Relaxed crystal structures

Ni3Bi2S2 (C2/m), relaxed in r2SCAN+rVV10:
{"group": "C2/m", "cell": {"a": 11.054, "b": 8.013, "c": 7.986, "beta": 134.49}, "sites": [["Bi", "4i", 0.0071, 0, 0.778], ["Bi", "4i", 0.5034, 0, 0.756], ["Ni", "4e", 0.25, 0.25, 0], ["Ni", "4g", 0, 0.2684, 0], ["Ni", "4i", 0.2703, 0, 0.2878], ["S", "8j", 0.2734, 0.2706, 0.2922]]}

CoNi2Bi2S2 (C2/m), relaxed in r2SCAN+rVV10:
{"group": "C2/m", "cell": {"a": 10.857, "b": 8.097, "c": 7.738, "beta": 132.77}, "sites": [["Bi", "4i", 0.0083, 0, 0.7639], ["Bi", "4i", 0.498, 0, 0.7446], ["Ni", "4e", 0.25, 0.25, 0], ["Ni", "4g", 0, 0.2593, 0], ["Co", "4i", 0.2458, 0, 0.2324], ["S", "8j", 0.2683, 0.2639, 0.2943]]}

La3BiS2 (P-3m1), relaxed in r2SCAN+rVV10:
{"group": "P-3m1", "cell": {"a": 4.331, "c": 10.57}, "sites": [["Bi", "1a", 0, 0, 0], ["La", "2d", "1/3", "2/3", 0.1939], ["S", "2d", "2/3", "1/3", 0.3462], ["La", "1b", 0, 0, 0.5]]}

Bi2Ni9S8 (P4/mmm), relaxed in r2SCAN:
{"group": "P4/mmm", "cell": {"a": 7.326, "c": 5.333}, "sites": [["Bi", "1a", 0, 0, 0], ["Bi", "1d", 0.5, 0.5, 0.5], ["Ni", "1b", 0, 0, 0.5], ["Ni", "8t", 0.1748, 0.5, 0.2484], ["S", "4m", 0.3158, 0, 0.5], ["S", "4j", 0.2724, 0.2724, 0]]}

Bi2Ni5Co4S8 (C2/m), relaxed in r2SCAN+rVV10:
{"group": "C2/m", "cell": {"a": 10.575, "b": 10.131, "c": 5.271, "beta": 88.6}, "sites": [["Bi", "2a", 0, 0, 0], ["Bi", "2d", 0, 0.5, 0.5], ["Ni", "2c", 0, 0, 0.5], ["Co", "8j", 0.3388, 0.1526, 0.2538], ["Ni", "8j", 0.3326, 0.1659, 0.7561], ["S", "8j", 0.1549, 0.1585, 0.5005], ["S", "4i", 0.2651, 0, -0.0056], ["S", "4g", 0, 0.2793, 0]]}

BiNi5S4 (P4/mmm), relaxed in r2SCAN+rVV10:
{"group": "P4/mmm", "cell": {"a": 7.325, "c": 5.382}, "sites": [["Bi", "1a", 0, 0, 0], ["Bi", "1d", 0.5, 0.5, 0.5], ["Ni", "1b", 0, 0, 0.5], ["Ni", "1c", 0.5, 0.5, 0], ["Ni", "8t", 0.1717, 0.5, 0.2488], ["S", "4m", 0.315, 0, 0.5], ["S", "4j", 0.2719, 0.2719, 0]]}

Bi2Ni9Se2S6 (Pmmm), relaxed in r2SCAN:
{"group": "Pmmm", "cell": {"a": 7.491, "b": 7.304, "c": 5.388}, "sites": [["Bi", "1a", 0, 0, 0], ["Bi", "1h", 0.5, 0.5, 0.5], ["Ni", "1c", 0, 0, 0.5], ["Ni", "4v", 0.5, 0.1834, 0.2385], ["Ni", "4x", 0.1734, 0.5, 0.25], ["Se", "2j", 0.3133, 0, 0.5], ["S", "2n", 0, 0.3163, 0.5], ["S", "4y", 0.2699, 0.2745, 0]]}

Ni25Bi15S16 (Pm), relaxed in r2SCAN+rVV10:
{"group": "Pm", "cell": {"a": 10.891, "b": 16.119, "c": 7.859, "beta": 133.22}, "sites": [["Ni", "1a", 0.662, 0, 0.281], ["Bi", "1a", -0.0356, 0, 0.6827], ["Bi", "1b", -0.069, 0.5, 0.6396], ["Bi", "1a", 0.9286, 0, 0.122], ["Bi", "1b", 0.9086, 0.5, 0.0922], ["Bi", "2c", 0.4323, 0.2484, 0.636], ["Bi", "2c", 0.409, 0.2482, 0.091], ["Bi", "1a", 0.431, 0, 0.6281], ["Bi", "1b", 0.4221, 0.5, 0.6213], ["Bi", "1b", 0.4171, 0.5, 0.109], ["Bi", "2c", -0.0817, 0.2495, 0.6192], ["Bi", "2c", 0.9158, 0.2492, 0.1106], ["Ni", "1a", 0.1965, 0, 0.1711], ["Ni", "1b", 0.1852, 0.5, 0.1505], ["Ni", "1a", 0.7002, 0, 0.6542], ["Ni", "1b", 0.6551, 0.5, 0.5826], ["Ni", "2c", 0.6848, 0.2462, 0.1511], ["Ni", "2c", 0.1541, 0.2509, 0.5823], ["Ni", "2c", 0.1627, 0.1347, -0.1429], ["Ni", "2c", 0.169, 0.375, -0.1354], ["Ni", "2c", 0.6728, 0.1224, -0.1321], ["Ni", "2c", 0.6694, 0.3759, -0.1352], ["Ni", "2c", -0.0793, 0.1321, -0.128], ["Ni", "2c", -0.0794, 0.3685, -0.1321], ["Ni", "2c", 0.4189, 0.126, -0.149], ["Ni", "2c", 0.418, 0.3816, -0.1372], ["S", "2c", 0.1953, 0.1331, 0.1606], ["S", "2c", 0.1909, 0.3658, 0.1589], ["S", "2c", 0.6503, 0.1294, 0.57], ["S", "2c", 0.6499, 0.366, 0.573], ["S", "2c", 0.6821, 0.1108, 0.1538], ["S", "2c", 0.6882, 0.3812, 0.1561], ["S", "2c", 0.1511, 0.1165, 0.5761], ["S", "2c", 0.1479, 0.3846, 0.5714]]}

CoNi24Bi15S16 (Pm), relaxed in r2SCAN+rVV10:
{"group": "Pm", "cell": {"a": 10.939, "b": 16.011, "c": 7.873, "beta": 133.63}, "sites": [["Co", "1a", 0.5631, 0, 0.2077], ["Bi", "1a", -0.0449, 0, 0.667], ["Bi", "1b", -0.0728, 0.5, 0.6377], ["Bi", "1a", 0.9324, 0, 0.1171], ["Bi", "1b", 0.9095, 0.5, 0.0913], ["Bi", "2c", 0.4299, 0.2467, 0.6408], ["Bi", "2c", 0.4113, 0.2473, 0.0929], ["Bi", "1a", 0.4319, 0, 0.6221], ["Bi", "1b", 0.4219, 0.5, 0.622], ["Bi", "1b", 0.4163, 0.5, 0.109], ["Bi", "2c", -0.0789, 0.2483, 0.6207], ["Bi", "2c", 0.9148, 0.2488, 0.1093], ["Ni", "1a", 0.1992, 0, 0.1592], ["Ni", "1b", 0.1855, 0.5, 0.1506], ["Ni", "1a", 0.6951, 0, 0.6385], ["Ni", "1b", 0.6521, 0.5, 0.5799], ["Ni", "2c", 0.6834, 0.2436, 0.1484], ["Ni", "2c", 0.1507, 0.25, 0.578], ["Ni", "2c", 0.1681, 0.1305, -0.1383], ["Ni", "2c", 0.1694, 0.375, -0.1334], ["Ni", "2c", 0.6725, 0.1218, -0.1329], ["Ni", "2c", 0.6692, 0.3746, -0.1357], ["Ni", "2c", -0.0805, 0.1317, -0.1307], ["Ni", "2c", -0.0794, 0.3672, -0.1332], ["Ni", "2c", 0.4253, 0.1172, -0.1342], ["Ni", "2c", 0.4172, 0.3805, -0.1367], ["S", "2c", 0.195, 0.1337, 0.1587], ["S", "2c", 0.1919, 0.3648, 0.1603], ["S", "2c", 0.6474, 0.1311, 0.5669], ["S", "2c", 0.6485, 0.3649, 0.572], ["S", "2c", 0.6929, 0.1067, 0.1641], ["S", "2c", 0.6887, 0.3796, 0.1561], ["S", "2c", 0.1569, 0.1148, 0.5813], ["S", "2c", 0.146, 0.3847, 0.5713]]}

Ni26Bi15S16 (Pm), relaxed in r2SCAN:
{"group": "Pm", "cell": {"a": 11.04, "b": 16.163, "c": 7.947, "beta": 133.76}, "sites": [["Ni", "1a", 0.566, 0, 0.14], ["Ni", "1a", 0.2609, 0, -0.2512], ["Bi", "1a", -0.0745, 0, 0.6048], ["Bi", "1b", -0.0907, 0.5, 0.5881], ["Bi", "1a", 0.9101, 0, 0.0498], ["Bi", "1b", 0.8891, 0.5, 0.0304], ["Bi", "2c", 0.4131, 0.2499, 0.5798], ["Bi", "2c", 0.3895, 0.2487, 0.0383], ["Bi", "1a", 0.4105, 0, 0.5664], ["Bi", "1b", 0.4031, 0.5, 0.5689], ["Bi", "1b", 0.3949, 0.5, 0.0505], ["Bi", "2c", -0.0983, 0.2481, 0.5635], ["Bi", "2c", 0.8965, 0.2483, 0.0587], ["Ni", "1a", 0.1779, 0, 0.1031], ["Ni", "1b", 0.1675, 0.5, 0.0977], ["Ni", "1a", 0.6738, 0, 0.5817], ["Ni", "1b", 0.6319, 0.5, 0.5237], ["Ni", "2c", 0.6608, 0.2423, 0.091], ["Ni", "2c", 0.1495, 0.2475, 0.5491], ["Ni", "2c", 0.1425, 0.1314, -0.1995], ["Ni", "2c", 0.1487, 0.375, -0.1906], ["Ni", "2c", 0.6504, 0.1213, -0.1935], ["Ni", "2c", 0.6512, 0.3743, -0.1897], ["Ni", "2c", -0.1029, 0.1326, -0.1894], ["Ni", "2c", -0.0981, 0.3657, -0.1873], ["Ni", "2c", 0.406, 0.1318, -0.1939], ["Ni", "2c", 0.3967, 0.3817, -0.1941], ["S", "2c", 0.1718, 0.1327, 0.0981], ["S", "2c", 0.171, 0.3661, 0.1013], ["S", "2c", 0.6272, 0.1303, 0.5118], ["S", "2c", 0.6319, 0.3663, 0.5206], ["S", "2c", 0.6698, 0.1068, 0.0994], ["S", "2c", 0.6662, 0.3774, 0.096], ["S", "2c", 0.137, 0.1118, 0.5274], ["S", "2c", 0.1279, 0.3815, 0.5185]]}

Ni27Bi15S16 (Pm), relaxed in r2SCAN:
{"group": "Pm", "cell": {"a": 11.133, "b": 16.17, "c": 8.043, "beta": 134.52}, "sites": [["Ni", "1a", 0.643, 0, 0.209], ["Ni", "1a", 0.406, 0, 0.1568], ["Ni", "1a", 0.2873, 0, -0.221], ["Bi", "1a", -0.0536, 0, 0.6467], ["Bi", "1b", -0.0598, 0.5, 0.636], ["Bi", "1a", 0.9175, 0, 0.0742], ["Bi", "1b", 0.9229, 0.5, 0.0735], ["Bi", "2c", 0.4406, 0.2523, 0.6237], ["Bi", "2c", 0.4232, 0.2488, 0.0804], ["Bi", "1a", 0.4369, 0, 0.6097], ["Bi", "1b", 0.4356, 0.5, 0.6149], ["Bi", "1b", 0.4274, 0.5, 0.0959], ["Bi", "2c", -0.0634, 0.2482, 0.6128], ["Bi", "2c", 0.9287, 0.249, 0.1016], ["Ni", "1a", 0.1889, 0, 0.1495], ["Ni", "1b", 0.2011, 0.5, 0.1433], ["Ni", "1a", 0.6713, 0, 0.5745], ["Ni", "1b", 0.6628, 0.5, 0.5684], ["Ni", "2c", 0.6985, 0.2474, 0.142], ["Ni", "2c", 0.1781, 0.248, 0.5902], ["Ni", "2c", 0.1806, 0.1262, -0.1455], ["Ni", "2c", 0.1815, 0.3752, -0.1445], ["Ni", "2c", 0.6782, 0.1248, -0.153], ["Ni", "2c", 0.6834, 0.3752, -0.1439], ["Ni", "2c", -0.0743, 0.1333, -0.1496], ["Ni", "2c", -0.0666, 0.3651, -0.1424], ["Ni", "2c", 0.4313, 0.133, -0.1585], ["Ni", "2c", 0.4302, 0.3832, -0.147], ["S", "2c", 0.1994, 0.1328, 0.1413], ["S", "2c", 0.2043, 0.3661, 0.1454], ["S", "2c", 0.6536, 0.1327, 0.5537], ["S", "2c", 0.6621, 0.3662, 0.5668], ["S", "2c", 0.6973, 0.1134, 0.1351], ["S", "2c", 0.7017, 0.3816, 0.1424], ["S", "2c", 0.1591, 0.1124, 0.5661], ["S", "2c", 0.1593, 0.3822, 0.5661]]}

Ni27Bi15S16 (P1), relaxed in r2SCAN:
{"group": "P1", "cell": {"a": 11.116, "b": 16.093, "c": 8.046, "alpha": 90.25, "beta": 134.54, "gamma": 89.9}, "sites": [["Ni", "1a", 0.622, -0.003, 0.188], ["Ni", "1a", 0.4504, 0.0809, 0.1997], ["Ni", "1a", 0.2998, -0.0021, -0.1626], ["Bi", "1a", -0.0405, -0.0042, 0.6414], ["Bi", "1a", -0.0503, 0.4962, 0.6305], ["Bi", "1a", 0.9525, -0.004, 0.0815], ["Bi", "1a", 0.9345, 0.4952, 0.073], ["Bi", "1a", 0.4494, 0.2443, 0.6284], ["Bi", "1a", 0.4536, 0.7474, 0.6261], ["Bi", "1a", 0.4361, 0.2449, 0.073], ["Bi", "1a", 0.4357, 0.7487, 0.0799], ["Bi", "1a", 0.456, -0.0058, 0.6106], ["Bi", "1a", 0.4466, 0.4969, 0.6093], ["Bi", "1a", 0.4377, 0.4963, 0.092], ["Bi", "1a", -0.0621, 0.2465, 0.5995], ["Bi", "1a", -0.0561, 0.7457, 0.6045], ["Bi", "1a", 0.9416, 0.2433, 0.0993], ["Bi", "1a", 0.9433, 0.7478, 0.1048], ["Ni", "1a", 0.2293, -0.0064, 0.1495], ["Ni", "1a", 0.2103, 0.4968, 0.1381], ["Ni", "1a", 0.6924, -0.0026, 0.5903], ["Ni", "1a", 0.6728, 0.4954, 0.5635], ["Ni", "1a", 0.7076, 0.24, 0.1315], ["Ni", "1a", 0.7062, 0.7511, 0.1329], ["Ni", "1a", 0.1784, 0.2426, 0.5775], ["Ni", "1a", 0.1888, 0.7519, 0.5888], ["Ni", "1a", 0.1713, 0.1309, -0.1728], ["Ni", "1a", 0.1832, 0.8627, -0.1561], ["Ni", "1a", 0.1879, 0.3726, -0.1529], ["Ni", "1a", 0.1935, 0.6212, -0.1469], ["Ni", "1a", 0.696, 0.1178, -0.1492], ["Ni", "1a", 0.6969, 0.8732, -0.1502], ["Ni", "1a", 0.6937, 0.3686, -0.1468], ["Ni", "1a", 0.6967, 0.6217, -0.1441], ["Ni", "1a", -0.0605, 0.1262, -0.1548], ["Ni", "1a", -0.0572, 0.8602, -0.1456], ["Ni", "1a", -0.0604, 0.3612, -0.1495], ["Ni", "1a", -0.0542, 0.6314, -0.1429], ["Ni", "1a", 0.4577, 0.1179, -0.1421], ["Ni", "1a", 0.45, 0.8698, -0.1504], ["Ni", "1a", 0.4406, 0.3822, -0.1552], ["Ni", "1a", 0.4424, 0.6139, -0.1491], ["S", "1a", 0.2212, 0.1277, 0.1408], ["S", "1a", 0.2182, 0.8604, 0.1427], ["S", "1a", 0.2123, 0.3621, 0.1382], ["S", "1a", 0.217, 0.6312, 0.1438], ["S", "1a", 0.6627, 0.1307, 0.5514], ["S", "1a", 0.6712, 0.8639, 0.5566], ["S", "1a", 0.6672, 0.3609, 0.5598], ["S", "1a", 0.6737, 0.6299, 0.5657], ["S", "1a", 0.7266, 0.1033, 0.1487], ["S", "1a", 0.7187, 0.8871, 0.1411], ["S", "1a", 0.7114, 0.3762, 0.1372], ["S", "1a", 0.7136, 0.6158, 0.14], ["S", "1a", 0.184, 0.106, 0.5755], ["S", "1a", 0.1807, 0.889, 0.5783], ["S", "1a", 0.1692, 0.3781, 0.5612], ["S", "1a", 0.1718, 0.6166, 0.5641]]}

Ni26Bi15S16 (Pm), relaxed in r2SCAN+rVV10:
{"group": "Pm", "cell": {"a": 10.952, "b": 16.071, "c": 7.863, "beta": 133.63}, "sites": [["Ni", "1a", 0.566, 0, 0.14], ["Ni", "1a", 0.2615, 0, -0.2525], ["Bi", "1a", -0.0692, 0, 0.5986], ["Bi", "1b", -0.0881, 0.5, 0.5765], ["Bi", "1a", 0.9146, 0, 0.0479], ["Bi", "1b", 0.8934, 0.5, 0.029], ["Bi", "2c", 0.4166, 0.2493, 0.5711], ["Bi", "2c", 0.3942, 0.2489, 0.0363], ["Bi", "1a", 0.4146, 0, 0.562], ["Bi", "1b", 0.4064, 0.5, 0.562], ["Bi", "1b", 0.3993, 0.5, 0.0449], ["Bi", "2c", -0.095, 0.2481, 0.5573], ["Bi", "2c", 0.9008, 0.2483, 0.0536], ["Ni", "1a", 0.1839, 0, 0.098], ["Ni", "1b", 0.17, 0.5, 0.09], ["Ni", "1a", 0.6765, 0, 0.5758], ["Ni", "1b", 0.6365, 0.5, 0.5186], ["Ni", "2c", 0.664, 0.2421, 0.0844], ["Ni", "2c", 0.1524, 0.248, 0.5418], ["Ni", "2c", 0.1478, 0.132, -0.2036], ["Ni", "2c", 0.1524, 0.3753, -0.1969], ["Ni", "2c", 0.6553, 0.1213, -0.1975], ["Ni", "2c", 0.6551, 0.3746, -0.1957], ["Ni", "2c", -0.0989, 0.1322, -0.1951], ["Ni", "2c", -0.0945, 0.3663, -0.1936], ["Ni", "2c", 0.4101, 0.1308, -0.199], ["Ni", "2c", 0.4007, 0.3811, -0.2], ["S", "2c", 0.1769, 0.1332, 0.096], ["S", "2c", 0.1756, 0.3655, 0.0982], ["S", "2c", 0.6297, 0.1305, 0.5024], ["S", "2c", 0.6344, 0.3657, 0.5111], ["S", "2c", 0.6747, 0.1059, 0.0984], ["S", "2c", 0.6713, 0.3779, 0.0934], ["S", "2c", 0.1402, 0.1118, 0.5185], ["S", "2c", 0.1307, 0.3825, 0.509]]}

Ni26Bi15S16 (P1), relaxed in r2SCAN+rVV10:
{"group": "P1", "cell": {"a": 10.962, "b": 16.103, "c": 7.92, "alpha": 90.5, "beta": 134.07, "gamma": 89.91}, "sites": [["Ni", "1a", 0.4504, 0.0809, 0.21], ["Ni", "1a", 0.2766, -0.0043, -0.1806], ["Bi", "1a", -0.0434, -0.008, 0.6461], ["Bi", "1a", -0.0444, 0.4931, 0.6484], ["Bi", "1a", 0.9572, -0.0063, 0.1239], ["Bi", "1a", 0.9385, 0.4922, 0.1013], ["Bi", "1a", 0.4546, 0.2411, 0.6455], ["Bi", "1a", 0.459, 0.7425, 0.6482], ["Bi", "1a", 0.4404, 0.2428, 0.0955], ["Bi", "1a", 0.4405, 0.7471, 0.1028], ["Bi", "1a", 0.4564, -0.0098, 0.6366], ["Bi", "1a", 0.4511, 0.4931, 0.6303], ["Bi", "1a", 0.4418, 0.4938, 0.1139], ["Bi", "1a", -0.0605, 0.2435, 0.6216], ["Bi", "1a", -0.053, 0.7423, 0.6303], ["Bi", "1a", 0.9478, 0.2397, 0.1185], ["Bi", "1a", 0.9497, 0.7448, 0.127], ["Ni", "1a", 0.225, -0.0105, 0.167], ["Ni", "1a", 0.2123, 0.4927, 0.1585], ["Ni", "1a", 0.7172, -0.0076, 0.6604], ["Ni", "1a", 0.6796, 0.4928, 0.5874], ["Ni", "1a", 0.7166, 0.2406, 0.1543], ["Ni", "1a", 0.7187, 0.7439, 0.1617], ["Ni", "1a", 0.1825, 0.2424, 0.597], ["Ni", "1a", 0.1912, 0.7459, 0.6105], ["Ni", "1a", 0.1714, 0.129, -0.1581], ["Ni", "1a", 0.1868, 0.8603, -0.134], ["Ni", "1a", 0.1915, 0.3694, -0.1321], ["Ni", "1a", 0.1974, 0.6189, -0.1264], ["Ni", "1a", 0.6985, 0.1162, -0.1267], ["Ni", "1a", 0.7014, 0.867, -0.1208], ["Ni", "1a", 0.6982, 0.3651, -0.1242], ["Ni", "1a", 0.7005, 0.6175, -0.1221], ["Ni", "1a", -0.0546, 0.1196, -0.1303], ["Ni", "1a", -0.0547, 0.8606, -0.1245], ["Ni", "1a", -0.0565, 0.3603, -0.1271], ["Ni", "1a", -0.0506, 0.6257, -0.1201], ["Ni", "1a", 0.4526, 0.1137, -0.1277], ["Ni", "1a", 0.448, 0.868, -0.134], ["Ni", "1a", 0.4458, 0.3783, -0.1324], ["Ni", "1a", 0.4483, 0.6112, -0.1257], ["S", "1a", 0.2289, 0.1221, 0.1632], ["S", "1a", 0.2218, 0.8569, 0.1681], ["S", "1a", 0.2173, 0.3581, 0.1638], ["S", "1a", 0.222, 0.6271, 0.1693], ["S", "1a", 0.666, 0.1218, 0.5681], ["S", "1a", 0.6722, 0.8617, 0.5785], ["S", "1a", 0.6704, 0.3586, 0.5778], ["S", "1a", 0.6767, 0.627, 0.5836], ["S", "1a", 0.7202, 0.1055, 0.1681], ["S", "1a", 0.7165, 0.8786, 0.1675], ["S", "1a", 0.7181, 0.3761, 0.1651], ["S", "1a", 0.7207, 0.6093, 0.1685], ["S", "1a", 0.18, 0.1061, 0.582], ["S", "1a", 0.1792, 0.8827, 0.5908], ["S", "1a", 0.1729, 0.3768, 0.579], ["S", "1a", 0.176, 0.6113, 0.582]]}

Ni26Bi15S16 (Pm), relaxed in r2SCAN+rVV10:
{"group": "Pm", "cell": {"a": 10.908, "b": 16.128, "c": 7.919, "beta": 134.05}, "sites": [["Ni", "2c", 0.407, 0.0759, 0.143], ["Bi", "1a", -0.0945, 0, 0.5536], ["Bi", "1b", -0.0927, 0.5, 0.5647], ["Bi", "1a", 0.8977, 0, 0.0341], ["Bi", "1b", 0.8887, 0.5, 0.0129], ["Bi", "2c", 0.4049, 0.2492, 0.5658], ["Bi", "2c", 0.3906, 0.2488, 0.0103], ["Bi", "1a", 0.3975, 0, 0.5503], ["Bi", "1b", 0.4015, 0.5, 0.5442], ["Bi", "1b", 0.3946, 0.5, 0.0294], ["Bi", "2c", -0.1049, 0.2499, 0.5416], ["Bi", "2c", 0.8948, 0.2455, 0.0271], ["Ni", "1a", 0.1666, 0, 0.0806], ["Ni", "1b", 0.1648, 0.5, 0.0729], ["Ni", "1a", 0.656, 0, 0.5534], ["Ni", "1b", 0.6298, 0.5, 0.5009], ["Ni", "2c", 0.6684, 0.25, 0.0734], ["Ni", "2c", 0.1239, 0.2482, 0.4952], ["Ni", "2c", 0.1293, 0.129, -0.2348], ["Ni", "2c", 0.1458, 0.3748, -0.2145], ["Ni", "2c", 0.6439, 0.1229, -0.2128], ["Ni", "2c", 0.6486, 0.3738, -0.2102], ["Ni", "2c", -0.1015, 0.1248, -0.2144], ["Ni", "2c", -0.1045, 0.3666, -0.2118], ["Ni", "2c", 0.3915, 0.1185, -0.2149], ["Ni", "2c", 0.3996, 0.384, -0.2121], ["S", "2c", 0.1801, 0.132, 0.0802], ["S", "2c", 0.1701, 0.3655, 0.0807], ["S", "2c", 0.619, 0.1319, 0.4889], ["S", "2c", 0.6219, 0.3657, 0.4932], ["S", "2c", 0.6611, 0.1149, 0.0786], ["S", "2c", 0.6734, 0.3848, 0.0841], ["S", "2c", 0.1212, 0.1138, 0.4897], ["S", "2c", 0.1247, 0.3826, 0.4941]]}
